Relaxed point defects in NaLi3SiO4 (P1)

Each is one defect in a periodic cell, named by the atoms that it adds and removes. Nearby atoms may have rearranged, and its site needn't be the most stable one. Unless it was free, the lattice is the bulk crystal's, which may come from another functional.

One interstitial O atom (Li15Na5O21Si5), relaxed in r2SCAN with the lattice free:
46
Lattice="5.4711 -0.0449 -0.0368 -1.2159 7.217 0.1522 -10.4946 12.1166 11.9102" pbc="T T T"
O 1.953 0.951 0.14
O 0.373 3.886 0.639
Li 3.974 2.993 0.953
Si 1.992 7.408 1.036
Li 1.935 4.847 1.12
Na -0.725 6.382 1.143
Li 0.855 2.084 1.293
O -2.271 8.466 1.489
O 1.407 6.455 2.222
O -2.345 3.91 2.427
Na -0.138 4.427 3.209
Li -2.787 5.684 3.401
Li -1.729 8.371 3.353
O 0.017 9.335 3.366
O -1.02 6.494 3.525
Li 0.622 7.455 3.729
Si -4.271 10.388 3.834
O -2.13 6.96 4.442
O -3.081 9.603 4.761
O -4.862 11.546 4.823
Li -0.992 6.856 5.821
O -4.592 7.595 5.771
Na -0.784 9.975 6.045
Li -5.5 12.945 6.013
Si -3.452 8.666 6.145
Li -3.508 11.405 6.231
O -1.861 12.208 6.587
O -2.102 8.145 6.895
O -4.083 9.77 7.185
Si -6.742 12.195 8.139
O -5.167 12.676 8.062
Li -3.779 13.919 8.37
Na -6.639 15.241 8.44
Li -2.597 9.349 8.477
Li -4.666 10.878 8.554
O -6.68 10.659 8.71
O -7.591 13.151 9.158
O -4.247 15.148 9.928
Li -8.077 11.708 10.431
O -5.211 17.609 10.413
Na -5.346 13.099 10.645
Li -7.263 17.334 10.567
Li -8.12 14.35 10.677
O -6.687 15.521 10.931
Si -5.135 16.065 10.954
O -7.86 18.468 11.857
